Relaxed crystal structures

Hf6CoSn2 (P-62m), relaxed in r2SCAN:
{"group": "P-62m", "cell": {"a": 7.91, "c": 3.412}, "sites": [["Hf", "3f", 0.2402, 0, 0], ["Hf", "3g", 0.6084, 0, 0.5], ["Co", "1b", 0, 0, 0.5], ["Sn", "2c", "1/3", "2/3", 0]]}

Hf2Ta5Co6 (R-3m), relaxed in r2SCAN:
{"group": "R-3m", "cell": {"a": 5, "c": 25.96}, "sites": [["Ta", "3a", 0, 0, 0], ["Co", "18h", 0.8363, 0.1637, 0.2547], ["Ta", "6c", 0, 0, 0.166], ["Hf", "6c", 0, 0, 0.3479], ["Ta", "6c", 0, 0, 0.4515]]}

HfTaCo2 (Fm-3m), no spin, relaxed in r2SCAN:
{"group": "Fm-3m", "cell": {"a": 6.16}, "sites": [["Hf", "4a", 0, 0, 0], ["Ta", "4b", 0.5, 0.5, 0.5], ["Co", "8c", 0.25, 0.25, 0.25]]}

Hf3WCo2 (P4/mmm), relaxed in r2SCAN:
{"group": "P4/mmm", "cell": {"a": 3.205, "c": 9.787}, "sites": [["W", "1a", 0, 0, 0], ["Hf", "2h", 0.5, 0.5, 0.1753], ["Co", "2g", 0, 0, 0.3418], ["Hf", "1d", 0.5, 0.5, 0.5]]}

Hf5CoBi3 (P63/mcm), relaxed in r2SCAN:
{"group": "P6_3/mcm", "cell": {"a": 8.759, "c": 5.77}, "sites": [["Hf", "4d", "1/3", "2/3", 0], ["Hf", "6g", 0.2418, 0, 0.25], ["Bi", "6g", 0.6069, 0, 0.25], ["Co", "2b", 0, 0, 0]]}

Hf7Ta4Co8 (I4/mmm), relaxed in r2SCAN:
{"group": "I4/mmm", "cell": {"a": 3.175, "c": 60.781}, "sites": [["Hf", "2a", 0, 0, 0], ["Hf", "4e", 0, 0, 0.0521], ["Hf", "4e", 0, 0, 0.1042], ["Hf", "4e", 0, 0, 0.1562], ["Ta", "4e", 0, 0, 0.2073], ["Ta", "4e", 0, 0, 0.2638], ["Co", "4e", 0, 0, 0.3172], ["Co", "4e", 0, 0, 0.3699], ["Co", "4e", 0, 0, 0.4218], ["Co", "4e", 0, 0, 0.4739]]}

Hf6Ta4Co7 (I4/mmm), relaxed in r2SCAN:
{"group": "I4/mmm", "cell": {"a": 3.176, "c": 54.412}, "sites": [["Co", "2a", 0, 0, 0], ["Co", "4e", 0, 0, 0.0582], ["Co", "4e", 0, 0, 0.1162], ["Co", "4e", 0, 0, 0.175], ["Ta", "4e", 0, 0, 0.2347], ["Ta", "4e", 0, 0, 0.2977], ["Hf", "4e", 0, 0, 0.3548], ["Hf", "4e", 0, 0, 0.4128], ["Hf", "4e", 0, 0, 0.4709]]}
